Relaxed surfaces of GdGa2 (P6/mmm)

Miller indices refer to the conventional cell with roughly a = 4.2 Å, c = 4.1 Å. A slab's termination, or an adsorbate's site, needn't be the most stable one. Unless it was free, the lattice is the bulk crystal's, which may come from another functional.

A (10-10) slab (16 Ga and 8 Gd atoms, net moment 0.3 μB), relaxed in r2SCAN:
24
Lattice="5.928 0 0 0.0074 5.928 0 0 0 29.9495" pbc="T T F"
Gd 4.451 4.446 7.91
Ga 4.448 1.482 8.658
Ga 1.488 4.446 8.658
Ga 5.853 3.042 10.096
Ga 3.05 5.85 10.096
Gd 0.02 0.02 11.34
Gd 2.948 2.944 11.34
Ga 2.965 -0.001 12.539
Ga 0.003 2.965 12.539
Ga 4.448 1.482 13.76
Ga 1.488 4.446 13.76
Gd 1.484 1.482 14.974
Gd 4.451 4.446 14.975
Ga 4.448 1.482 16.19
Ga 1.488 4.446 16.19
Ga 2.963 0.001 17.41
Ga 0.004 2.963 17.41
Gd 2.987 2.984 18.609
Gd 5.916 5.908 18.609
Ga 2.886 0.078 19.854
Ga 0.082 2.886 19.854
Ga 4.448 1.482 21.291
Ga 1.488 4.446 21.291
Gd 1.484 1.482 22.04

A (10-11) slab (16 Ga and 8 Gd atoms), relaxed in r2SCAN with the first 6 atoms held:
24
Lattice="5.928 0 0 2.9603 7.8461 0 0 0 26.3974" pbc="T T F"
Ga 2.971 3.366 12.741
Ga 7.415 7.289 12.741
Gd 1.491 0.564 13.199
Gd 5.935 4.487 13.199
Ga 4.455 1.685 13.656
Ga 2.971 5.608 13.656
Gd 1.419 2.628 7.941
Ga 4.33 3.432 8.147
Ga 5.34 0.08 8.33
Ga 5.904 4.436 9.868
Ga 1.369 0.509 10.005
Gd 3.016 5.539 10.372
Gd 4.396 1.75 10.609
Ga 6.058 6.753 10.678
Ga 1.42 2.783 10.983
Ga 6.007 2.269 15.414
Ga 4.328 6.145 15.719
Gd 3.03 3.302 15.789
Gd 7.37 7.359 16.025
Ga 6.057 4.542 16.393
Ga 1.522 0.615 16.529
Ga 2.086 4.971 18.067
Ga 3.096 1.619 18.25
Gd 6.008 2.423 18.457

A (11-21) slab (24 Ga and 12 Gd atoms), relaxed in r2SCAN:
36
Lattice="7.2648 0 0 0 9.3695 0 0 0 26.6717" pbc="T T F"
Gd 3.632 8.58 7.911
Ga 1.236 1.084 8.55
Ga 6.028 1.084 8.55
Ga 2.397 5.985 8.638
Ga 4.868 5.985 8.638
Gd 3.632 2.848 9.527
Gd 0 7.534 9.583
Ga 1.235 4.698 10.414
Ga 6.03 4.698 10.414
Ga 2.391 0.075 10.542
Ga 4.874 0.075 10.542
Gd 0 1.879 11.5
Gd 3.632 6.579 11.532
Ga 2.406 3.751 12.369
Ga 4.859 3.751 12.369
Ga 1.217 8.409 12.389
Ga 6.048 8.409 12.389
Gd 0 5.6 13.291
Gd 3.632 0.942 13.386
Ga 1.227 2.79 14.307
Ga 6.038 2.79 14.307
Ga 2.415 7.503 14.288
Ga 4.849 7.503 14.288
Gd 0 9.333 15.145
Gd 3.632 4.663 15.175
Ga 1.242 6.467 16.134
Ga 6.023 6.467 16.134
Ga 2.398 1.845 16.263
Ga 4.867 1.845 16.263
Gd 0 3.694 17.149
Gd 3.632 8.377 17.094
Ga 1.236 0.557 18.038
Ga 6.029 0.557 18.038
Ga 2.396 5.457 18.126
Ga 4.869 5.457 18.126
Gd 0 7.331 18.764

A (10-10) slab (8 Ga and 4 Gd atoms, net moment 0.6 μB), relaxed in r2SCAN with the first 4 atoms held:
12
Lattice="4.1891 0 0 0 4.1943 0 0 0 28.7387" pbc="T T F"
Ga 2.095 2.097 12.553
Ga 2.095 0 13.764
Gd 0 2.097 14.975
Ga 2.095 0 16.186
Gd 0 2.097 8.024
Ga 2.095 0 8.694
Ga 2.095 2.097 10.126
Gd 0 0 11.296
Ga 2.095 2.097 17.408
Gd 0 0 18.537
Ga 2.095 2.097 19.876
Ga 2.095 0 20.999
